Relaxed crystal structures

BaWS4 (I41/a), relaxed in HSE06+D3:
{"group": "I4_1/a", "origin": 2, "cell": {"a": 6.377, "c": 15.992}, "sites": [["W", "4a", 0, 0.25, 0.125], ["Ba", "4b", 0, 0.25, 0.625], ["S", "16f", 0.1128, -0.0062, 0.203]]}

Ga3W2S7 (P-6), relaxed in HSE06+D3:
{"group": "P-6", "cell": {"a": 6.215, "c": 14.064}, "sites": [["W", "1a", 0, 0, 0], ["W", "3j", 0.5017, 0.0004, 0], ["S", "2i", "2/3", "1/3", 0.1119], ["S", "6l", 0.1644, 0.3335, 0.1113], ["Ga", "6l", 0.3326, -0.0007, 0.4134], ["S", "6l", 0.6666, 0.0013, 0.3385]]}

W3B2S9 (P-62m), relaxed in HSE06+D3:
{"group": "P-62m", "cell": {"a": 5.399, "c": 9.386}, "sites": [["W", "3f", 0.3333, 0, 0], ["S", "6i", 0.6669, 0, 0.1666], ["B", "2d", "1/3", "2/3", 0.5], ["S", "3g", 0.3291, 0, 0.5]]}

LuW2SiS7 (P312), relaxed in HSE06+D3:
{"group": "P312", "cell": {"a": 6.266, "c": 12.798}, "sites": [["W", "1a", 0, 0, 0], ["W", "3j", 0.5003, 0.4997, 0], ["S", "2i", "2/3", "1/3", 0.1224], ["S", "6l", 0.1678, 0.3335, 0.1215], ["Lu", "1d", "1/3", "2/3", 0.5], ["Lu", "1f", "2/3", "1/3", 0.5], ["Si", "2g", 0, 0, 0.4128], ["S", "6l", 0.3291, 0.0013, 0.3698]]}

WSiS4 (Pca21), relaxed in HSE06+D3:
{"group": "Pca2_1", "cell": {"a": 6.202, "b": 15.579, "c": 5.464}, "sites": [["W", "4a", 0.1246, 0.0005, 0], ["S", "4a", 0.1246, 0.1004, 0.3336], ["S", "4a", 0.1265, 0.9, 0.3312], ["Si", "4a", 0.2494, 0.3633, 0.7824], ["S", "4a", 0.0592, 0.2923, 0.0329], ["S", "4a", 0.4434, 0.4336, 0.032]]}

W2Si2SeS7 (Pc), relaxed in HSE06+D3:
{"group": "Pc", "cell": {"a": 5.494, "b": 15.571, "c": 6.258, "beta": 89.87}, "sites": [["W", "2a", 0, -0.0006, 0.125], ["W", "2a", 0.5041, 0.0005, 0.3753], ["S", "2a", 0.3342, 0.0978, 0.1248], ["S", "2a", 0.8363, 0.1, 0.3734], ["Se", "2a", 0.3346, 0.8889, 0.1264], ["S", "2a", 0.8331, 0.9005, 0.3766], ["Si", "2a", 0.8191, 0.3643, 0.1591], ["Si", "2a", 0.319, 0.3649, 0.1597], ["S", "2a", 0.0707, 0.2934, -0.0284], ["S", "2a", 0.5679, 0.2943, 0.3493], ["S", "2a", 0.0678, 0.4349, 0.3501], ["S", "2a", 0.5699, 0.4342, -0.033]]}

WB2S4 (P-6m2), relaxed in HSE06+D3:
{"group": "P-6m2", "cell": {"a": 3.061, "c": 12.677}, "sites": [["W", "1a", 0, 0, 0], ["S", "2h", "1/3", "2/3", 0.1249], ["S", "2g", 0, 0, 0.3674], ["B", "2h", "1/3", "2/3", 0.4322]]}

WBS4 (P21), relaxed in HSE06+D3:
{"group": "P2_1", "cell": {"a": 6.331, "b": 10.687, "c": 13.17, "beta": 82.04}, "sites": [["W", "2a", -0.0015, -0.0004, -0.0002], ["W", "2a", 0.4986, 0, 0], ["W", "2a", 0.2504, 0.2498, 0.0002], ["W", "2a", 0.7497, 0.2492, 0.0002], ["S", "2a", -0.0342, 0.1668, 0.1197], ["S", "2a", 0.4647, 0.1672, 0.1204], ["S", "2a", 0.2177, 0.4174, 0.1197], ["S", "2a", 0.717, 0.4169, 0.1195], ["S", "2a", -0.0349, 0.6672, 0.1195], ["S", "2a", 0.4663, 0.6674, 0.12], ["S", "2a", 0.2137, 0.9168, 0.1189], ["S", "2a", 0.7138, 0.9173, 0.1197], ["B", "2a", 0.7335, 0.2516, 0.3684], ["B", "2a", 0.9304, 0.4809, 0.3651], ["B", "2a", 0.0721, 0.7515, 0.3639], ["B", "2a", 0.8751, 0.9807, 0.3671], ["S", "2a", -0.0038, 0.3156, 0.3623], ["S", "2a", 0.5123, 0.3564, 0.3733], ["S", "2a", 0.6607, 0.5275, 0.3703], ["S", "2a", 0.1525, 0.5884, 0.3599], ["S", "2a", 0.8104, 0.8154, 0.3666], ["S", "2a", 0.2929, 0.8562, 0.363], ["S", "2a", 0.1443, 0.0273, 0.3654], ["S", "2a", 0.6541, 0.0883, 0.3693]]}

WBS4 (P21), relaxed in r2SCAN+rVV10:
{"group": "P2_1", "cell": {"a": 6.427, "b": 10.813, "c": 13.57, "beta": 82.14}, "sites": [["W", "2a", -0.0011, -0.0004, -0.0001], ["W", "2a", 0.4989, -0.0001, 0], ["W", "2a", 0.2504, 0.2498, 0.0001], ["W", "2a", 0.7498, 0.2493, 0.0002], ["S", "2a", -0.0333, 0.1669, 0.1163], ["S", "2a", 0.4658, 0.1672, 0.1168], ["S", "2a", 0.2181, 0.4174, 0.1163], ["S", "2a", 0.7176, 0.417, 0.1162], ["S", "2a", -0.0339, 0.6672, 0.1162], ["S", "2a", 0.467, 0.6674, 0.1165], ["S", "2a", 0.215, 0.9169, 0.1158], ["S", "2a", 0.715, 0.9173, 0.1163], ["B", "2a", 0.7372, 0.2515, 0.3694], ["B", "2a", 0.9292, 0.4811, 0.3662], ["B", "2a", 0.0689, 0.7515, 0.3648], ["B", "2a", 0.8767, 0.9809, 0.3679], ["S", "2a", -0.0039, 0.3169, 0.3638], ["S", "2a", 0.5163, 0.3546, 0.374], ["S", "2a", 0.6612, 0.5259, 0.3715], ["S", "2a", 0.1475, 0.5891, 0.3613], ["S", "2a", 0.8109, 0.8167, 0.3669], ["S", "2a", 0.2891, 0.8546, 0.3645], ["S", "2a", 0.1439, 0.0257, 0.3667], ["S", "2a", 0.6594, 0.0889, 0.3701]]}

WBS4 (P1), relaxed in HSE06+D3:
{"group": "P1", "cell": {"a": 6.328, "b": 10.687, "c": 13.041, "alpha": 82.75, "beta": 89.22, "gamma": 90.04}, "sites": [["W", "1a", 0, 0, 0], ["W", "1a", 0.5006, 0.0001, 0.0002], ["W", "1a", 0.2522, 0.25, 0.0008], ["W", "1a", 0.7513, 0.2499, 0.0006], ["W", "1a", 0.0011, 0.4998, 0.0001], ["W", "1a", 0.5017, 0.5003, 0.0004], ["W", "1a", 0.2501, 0.7498, 0], ["W", "1a", 0.75, 0.7503, 0.0001], ["S", "1a", 0.9983, 0.1485, 0.1211], ["S", "1a", 0.4979, 0.1485, 0.1219], ["S", "1a", 0.2489, 0.3993, 0.1209], ["S", "1a", 0.7484, 0.3989, 0.1209], ["S", "1a", 0.9963, 0.6488, 0.1207], ["S", "1a", 0.4975, 0.6492, 0.1213], ["S", "1a", 0.246, 0.8987, 0.12], ["S", "1a", 0.7465, 0.8989, 0.1209], ["S", "1a", 0.0056, 0.1864, 0.8805], ["S", "1a", 0.5052, 0.1861, 0.8797], ["S", "1a", 0.2556, 0.436, 0.8797], ["S", "1a", 0.7543, 0.4357, 0.8792], ["S", "1a", 0.0028, 0.6857, 0.8795], ["S", "1a", 0.5036, 0.686, 0.8795], ["S", "1a", 0.2534, 0.9362, 0.8794], ["S", "1a", 0.7535, 0.9363, 0.8787], ["B", "1a", 0.8306, 0.1949, 0.3714], ["B", "1a", 1.0248, 0.4252, 0.3681], ["B", "1a", 0.1673, 0.6959, 0.3667], ["B", "1a", 0.9721, 0.9246, 0.37], ["S", "1a", 1.091, 0.2611, 0.3625], ["S", "1a", 0.6101, 0.2978, 0.3793], ["S", "1a", 0.7559, 0.4698, 0.377], ["S", "1a", 0.2459, 0.5331, 0.363], ["S", "1a", 0.9065, 0.7593, 0.3701], ["S", "1a", 0.3879, 0.8008, 0.3656], ["S", "1a", 0.241, -0.0281, 0.3668], ["S", "1a", 0.7517, 0.0313, 0.3726], ["B", "1a", 0.4228, 0.887, 0.6296], ["B", "1a", 0.2287, 0.6566, 0.6328], ["B", "1a", 1.0847, 0.3861, 0.6341], ["B", "1a", 0.2799, 0.1572, 0.6312], ["S", "1a", 1.1626, 0.8207, 0.6385], ["S", "1a", 0.6435, 0.7843, 0.6211], ["S", "1a", 0.4977, 0.6121, 0.6236], ["S", "1a", 1.0071, 0.549, 0.6379], ["S", "1a", 0.3455, 0.3225, 0.631], ["S", "1a", 0.864, 0.2813, 0.6347], ["S", "1a", 1.0109, 0.11, 0.634], ["S", "1a", 0.5008, 0.0507, 0.6287]]}

WBS4 (P1), relaxed in HSE06+D3:
{"group": "P1", "cell": {"a": 5.401, "b": 10.713, "c": 28.03, "alpha": 90.37, "beta": 93.53, "gamma": 60.38}, "sites": [["W", "1a", 0, 0, 0.1052], ["W", "1a", -0.0004, 0.5005, 0.1052], ["W", "1a", 0.3335, 0.1668, 0.1049], ["W", "1a", 0.3326, 0.6674, 0.1052], ["W", "1a", 0.6663, 0.3336, 0.1052], ["W", "1a", 0.6662, 0.8337, 0.1054], ["W", "1a", -0.0861, 0.184, 0.8918], ["W", "1a", -0.0853, 0.6841, 0.8913], ["W", "1a", 0.2472, 0.351, 0.8915], ["W", "1a", 0.2485, 0.8505, 0.8917], ["W", "1a", 0.5811, 0.5181, 0.8916], ["W", "1a", 0.5807, 0.0174, 0.8914], ["S", "1a", -0.023, 0.1718, 0.0491], ["S", "1a", -0.0232, 0.6723, 0.0493], ["S", "1a", 0.3102, 0.339, 0.0492], ["S", "1a", 0.311, 0.8387, 0.0493], ["S", "1a", 0.6436, 0.5055, 0.0493], ["S", "1a", 0.6444, 0.0048, 0.0492], ["S", "1a", 0.0238, 0.1622, 0.1608], ["S", "1a", 0.0225, 0.6628, 0.1614], ["S", "1a", 0.3544, 0.3291, 0.1612], ["S", "1a", 0.3551, 0.8295, 0.1616], ["S", "1a", 0.6877, 0.4964, 0.1609], ["S", "1a", 0.6884, -0.0036, 0.1614], ["S", "1a", -0.0635, 0.0121, 0.9476], ["S", "1a", -0.0627, 0.5127, 0.9474], ["S", "1a", 0.2702, 0.1791, 0.9475], ["S", "1a", 0.2698, 0.6792, 0.9475], ["S", "1a", 0.6028, 0.3462, 0.9476], ["S", "1a", 0.6045, 0.8456, 0.9474], ["S", "1a", -0.1058, 0.0206, 0.8357], ["S", "1a", -0.1081, 0.5217, 0.8351], ["S", "1a", 0.2227, 0.1887, 0.8357], ["S", "1a", 0.2257, 0.6889, 0.8354], ["S", "1a", 0.5594, 0.3558, 0.8361], ["S", "1a", 0.5586, 0.8549, 0.8352], ["B", "1a", -0.0073, 0.3631, 0.29], ["B", "1a", 0.1412, 0.5965, 0.3107], ["B", "1a", 0.3377, 0.778, 0.3409], ["B", "1a", 0.1982, 0.0821, 0.3191], ["S", "1a", 0.2655, 0.2302, 0.3302], ["S", "1a", 0.9319, 0.5402, 0.2729], ["S", "1a", 0.1199, 0.7641, 0.2924], ["S", "1a", 0.3511, 0.5029, 0.3634], ["S", "1a", -0.0884, 1.1075, 0.2782], ["S", "1a", 0.5016, 0.6378, 0.3859], ["S", "1a", 0.4369, -0.084, 0.3518], ["S", "1a", -0.2536, 0.3202, 0.2589], ["B", "1a", -0.0029, 0.1517, 0.4674], ["B", "1a", 0.1363, 0.3871, 0.4929], ["B", "1a", 0.3179, 0.5732, 0.5255], ["B", "1a", 0.1786, 0.8766, 0.5002], ["S", "1a", 0.2422, 0.0254, 0.5121], ["S", "1a", 0.7806, 0.1025, 0.4296], ["S", "1a", 0.9367, 0.3301, 0.4529], ["S", "1a", 0.3739, 0.2848, 0.5422], ["S", "1a", 0.0813, 0.5649, 0.4795], ["S", "1a", 0.5107, 0.4237, 0.5667], ["S", "1a", 0.4012, 0.716, 0.5369], ["S", "1a", 0.9157, 0.8971, 0.4548], ["B", "1a", 0.9863, 0.9407, 0.6491], ["B", "1a", 0.1278, 0.1758, 0.6724], ["B", "1a", 0.2925, 0.3668, 0.7065], ["B", "1a", 0.144, 0.6724, 0.6848], ["S", "1a", 0.2071, 0.8211, 0.6976], ["S", "1a", 0.7819, -0.111, 0.6093], ["S", "1a", 0.9315, 0.1166, 0.6327], ["S", "1a", 0.3995, 0.0658, 0.7167], ["S", "1a", 1.0387, 0.3614, 0.6633], ["S", "1a", 0.5357, 0.2058, 0.7397], ["S", "1a", 0.3473, 0.5154, 0.7237], ["S", "1a", 0.8994, 0.6882, 0.6367]]}
